Relaxed structures: Im-3m W(100) on F-43m AlSb(100)

4 cells of W(100) on 2 of AlSb(100), with [010] along [001]; the film is strained by −2.4% and −2.4% in the plane and +1.9% along its normal. The learned potential PET-MAD placed the film on the substrate, for up to three pairs of terminations. DFT then relaxed up to 6 Å on each side of the interface, with the rest of the substrate held and the rest of the film rigid, and the same atoms of each slab alone.

The interface (Al16Sb16W32), relaxed in r2SCAN+rVV10:
64
Lattice="4.3594 4.3594 0 -4.3594 4.3594 0 0 0 48" pbc="T T F"
Sb -1.899 4.371 6.765
Sb 1.915 4.372 6.759
Al 0.007 0.039 7.497
Al -2.176 2.189 8.345
Al -2.163 6.553 8.345
Sb 0.01 2.143 9.937
Sb 0.01 6.577 9.943
Al 0 0 11.475
Al 0 4.359 11.475
Sb -2.18 4.359 13.016
Sb 2.18 4.359 13.016
Al -2.18 2.18 14.558
Al 2.18 2.18 14.558
Sb 0 2.18 16.099
Sb 0 6.539 16.099
Al 0 0 17.64
Al 0 4.359 17.64
Sb -2.18 4.359 19.181
Sb 2.18 4.359 19.181
Al -2.18 2.18 20.723
Al 2.18 2.18 20.723
Sb 0 2.18 22.264
Sb 0 6.539 22.264
Al 0 0 23.805
Al 0 4.359 23.805
Sb -2.18 4.432 25.283
Sb 2.179 4.144 25.405
Al 2.18 6.525 26.549
Al -2.18 6.3 27.156
Sb -0.173 2.388 28.298
Sb 0.168 6.752 28.294
Al 2.172 4.494 28.715
W 2.174 2.227 30.014
W 0.04 0.156 30.139
W -0.056 4.517 30.137
W -2.186 2.367 30.208
W 0 2.335 31.727
W -2.188 4.517 31.702
W 2.172 4.503 31.657
W -0.016 6.694 31.726
W -0.011 0.151 33.326
W -2.187 2.326 33.332
W 2.172 2.332 33.314
W -0.005 4.51 33.326
W -0.01 2.329 34.913
W -2.188 4.509 34.907
W 2.172 4.508 34.912
W -0.006 6.688 34.913
W -0.008 0.149 36.532
W -2.187 2.329 36.532
W 2.172 2.329 36.532
W -0.008 4.509 36.532
W -0.007 2.329 38.115
W -2.187 4.509 38.115
W 2.172 4.509 38.115
W -0.007 6.689 38.115
W -0.005 0.151 39.775
W -2.184 2.33 39.775
W 2.175 2.33 39.775
W -0.005 4.51 39.775
W 0.002 2.33 41.237
W -2.178 4.51 41.237
W 2.182 4.51 41.237
W 0.002 6.69 41.237

The strained slab of Im-3m W(100) alone (W32), relaxed in r2SCAN+rVV10:
32
Lattice="4.3594 4.3594 0 -4.3594 4.3594 0 0 0 25.6" pbc="T T F"
W -1.951 2.328 7.264
W -0.252 4.508 7.264
W 4.108 4.507 7.264
W -1.951 6.687 7.264
W 0.019 2.328 8.799
W -2.222 4.507 8.799
W 2.137 4.507 8.799
W 0.019 6.687 8.799
W -0.023 0.148 10.413
W -2.181 2.328 10.413
W 2.179 2.328 10.413
W -0.023 4.507 10.413
W -0.012 2.328 12.018
W -2.192 4.507 12.018
W 2.168 4.507 12.018
W -0.012 6.687 12.018
W -0.012 0.148 13.634
W -2.191 2.328 13.634
W 2.168 2.328 13.634
W -0.012 4.507 13.634
W -0.011 2.328 15.217
W -2.191 4.508 15.217
W 2.168 4.508 15.217
W -0.011 6.688 15.217
W -0.009 0.149 16.877
W -2.188 2.329 16.877
W 2.171 2.329 16.877
W -0.009 4.509 16.877
W -0.002 2.329 18.339
W -2.182 4.509 18.339
W 2.178 4.509 18.339
W -0.002 6.689 18.339

The interface (Al16Sb16W32), relaxed in r2SCAN+rVV10:
64
Lattice="4.3594 4.3594 0 -4.3594 4.3594 0 0 0 50.4" pbc="T T F"
Sb 2.084 4.363 7.008
Al 2.192 2.814 9.022
Al 2.196 5.917 9.016
Sb 0.013 2.181 10.418
Sb 0.017 6.556 10.411
Al -4.339 4.366 11.974
Al -0.022 4.369 11.963
Sb -2.18 4.359 13.502
Sb 2.18 4.359 13.502
Al -2.18 2.18 15.044
Al 2.18 2.18 15.044
Sb 0 2.18 16.585
Sb 0 6.539 16.585
Al 0 0 18.126
Al 0 4.359 18.126
Sb -2.18 4.359 19.668
Sb 2.18 4.359 19.668
Al -2.18 2.18 21.209
Al 2.18 2.18 21.209
Sb 0 2.18 22.75
Sb 0 6.539 22.75
Al 0 0 24.292
Al 0 4.359 24.292
Sb -2.18 4.359 25.833
Sb 2.18 4.359 25.833
Al 2.176 2.18 27.238
Al 2.177 6.537 27.515
Sb 0.206 2.167 28.912
Sb -0.213 6.527 28.91
Al -0.02 0.027 30.683
Al 0.01 4.387 30.683
Sb -2.185 2.236 30.766
W 0.133 2.224 32.293
W -2.185 4.444 32.343
W 2.174 4.378 32.345
W -0.143 6.584 32.293
W -2.186 2.23 33.843
W -0.006 0.048 33.886
W 2.174 2.229 33.907
W -0.006 4.408 33.886
W -0.008 2.228 35.503
W -2.185 4.403 35.511
W 2.174 4.413 35.512
W -0.004 6.588 35.503
W -0.006 0.048 37.096
W -2.186 2.228 37.09
W 2.174 2.228 37.095
W -0.006 4.407 37.096
W -0.006 2.228 38.718
W -2.186 4.407 38.718
W 2.174 4.407 38.718
W -0.006 6.587 38.718
W -0.005 0.048 40.301
W -2.185 2.228 40.301
W 2.174 2.228 40.301
W -0.006 4.408 40.301
W -0.003 2.229 41.961
W -2.183 4.409 41.961
W 2.177 4.409 41.961
W -0.003 6.589 41.961
W 0.004 0.05 43.423
W -2.176 2.229 43.423
W 2.183 2.229 43.423
W 0.004 4.409 43.423
